Relaxed structures: CaSb2F12

One point defect at a time was put into a sheet of CaSb2F12: F vacancy (site 1 of 6); F vacancy (site 5 of 6). The perfect cell has 30 atoms. Its lattice was held, and the atoms relaxed.

A sheet of CaSb2F12, relaxed in PBEsol:
30
Lattice="2.7602 -5.1625 0 8.3382 5.1185 0 0 0 20.6916" pbc="T T F"
F 4.577 -2.675 6.617
F 7.366 2.465 6.617
F 3.452 0.304 7.13
F 9.001 0.282 7.13
F 1.58 -2.277 7.667
F 7.129 -2.299 7.667
Sb 5.606 -3.332 8.021
Sb 8.395 1.809 8.021
F 4.069 -4.306 8.719
F 6.858 0.834 8.719
F 4.998 -1.886 9.185
F 7.787 3.255 9.185
F 3.753 1.148 9.622
F 9.302 1.126 9.622
Ca 0 0 10.346
Ca 5.549 -0.022 10.346
F 1.796 -1.17 11.069
F 7.345 -1.192 11.069
F 3.312 -3.299 11.506
F 6.101 1.841 11.506
F 4.241 -0.878 11.973
F 7.03 4.262 11.973
Sb 2.704 -1.853 12.671
Sb 5.493 3.288 12.671
F 9.518 2.233 13.025
F 3.969 2.255 13.025
F 2.097 -0.326 13.561
F 7.646 -0.348 13.561
F 3.733 -2.509 14.075
F 6.522 2.631 14.075

A sheet of CaSb2F12, relaxed in r2SCAN:
30
Lattice="2.5721 -5.1701 0 7.8822 5.186 0 0 0 20.6916" pbc="T T F"
F 4.377 -2.583 6.591
F 7.032 2.595 6.591
F 3.462 0.479 7.269
F 8.689 0.487 7.269
F 1.534 -2.128 7.928
F 6.761 -2.12 7.928
Sb 5.254 -3.214 8.091
Sb 7.909 1.964 8.091
F 3.71 -4.253 8.609
F 6.365 0.925 8.609
F 4.496 -1.814 9.196
F 7.151 3.364 9.196
F 3.433 1.271 9.758
F 8.66 1.279 9.758
Ca 0 0 10.346
Ca 5.227 0.008 10.346
F 1.794 -1.263 10.933
F 7.022 -1.255 10.933
F 3.303 -3.348 11.496
F 5.958 1.83 11.496
F 4.09 -0.91 12.083
F 6.745 4.268 12.083
Sb 2.545 -1.948 12.601
Sb 5.2 3.23 12.601
F 3.693 2.136 12.764
F 8.92 2.144 12.764
F 1.765 -0.471 13.423
F 6.992 -0.463 13.423
F 3.423 -2.579 14.101
F 6.078 2.599 14.101

A neutral F vacancy (site 1 of 6) in a sheet of CaSb2F12, 30-atom cell, spin-polarized, relaxed in PBEsol:
29
Lattice="2.7602 -5.1625 0 8.3382 5.1185 0 0 0 20.6916" pbc="T T F"
F 4.687 -2.599 6.553
F 7.258 2.359 6.575
F 8.942 0.231 7.118
F 3.532 0.357 7.083
F 1.487 -2.304 7.565
F 7.188 -2.265 7.739
Sb 5.646 -3.302 7.984
Sb 8.323 1.77 7.981
F 4.079 -4.288 8.583
F 6.817 0.788 8.743
F 7.717 3.24 9.108
F 4.986 -1.889 9.162
F 3.712 1.134 9.611
F 9.271 1.138 9.576
Ca 0.022 0.013 10.215
Ca 5.486 -0.045 10.366
F 1.628 -1.236 11.091
F 7.201 -1.211 11.276
F 6.023 1.841 11.515
F 3.194 -3.418 11.553
F 6.987 4.29 11.809
F 4.134 -0.904 11.928
Sb 5.585 3.307 12.728
Sb 2.647 -1.86 12.759
F 4.165 2.282 13.375
F 2.07 -0.246 13.612
F 7.918 -0.307 13.688
F 6.868 2.681 13.934
F 3.835 -2.425 14.141

A neutral F vacancy (site 5 of 6) in a sheet of CaSb2F12, 30-atom cell, spin-polarized, relaxed in PBEsol:
29
Lattice="2.7602 -5.1625 0 8.3382 5.1185 0 0 0 20.6916" pbc="T T F"
F 4.536 -2.714 6.564
F 7.434 2.485 6.611
F 3.454 0.301 7.101
F 9.035 0.275 7.119
F 7.085 -2.284 7.608
F 1.639 -2.299 7.695
Sb 5.576 -3.336 7.975
Sb 8.438 1.799 8.019
F 4.063 -4.336 8.688
F 6.879 0.84 8.687
F 4.953 -1.886 9.125
F 7.831 3.237 9.194
F 9.318 1.09 9.624
F 3.737 1.176 9.582
Ca 5.525 -0.019 10.274
Ca 0.03 -0.013 10.36
F 7.33 -1.165 11.032
F 1.772 -1.186 11.205
F 3.358 -3.344 11.494
F 6.007 1.831 11.512
F 4.299 -0.803 11.95
F 7.018 4.226 11.961
Sb 5.443 3.312 12.644
Sb 2.766 -1.861 12.75
F 3.869 2.36 13.032
F 9.583 2.168 13.181
F 7.647 -0.297 13.525
F 2.151 -0.317 13.716
F 6.426 2.633 14.073
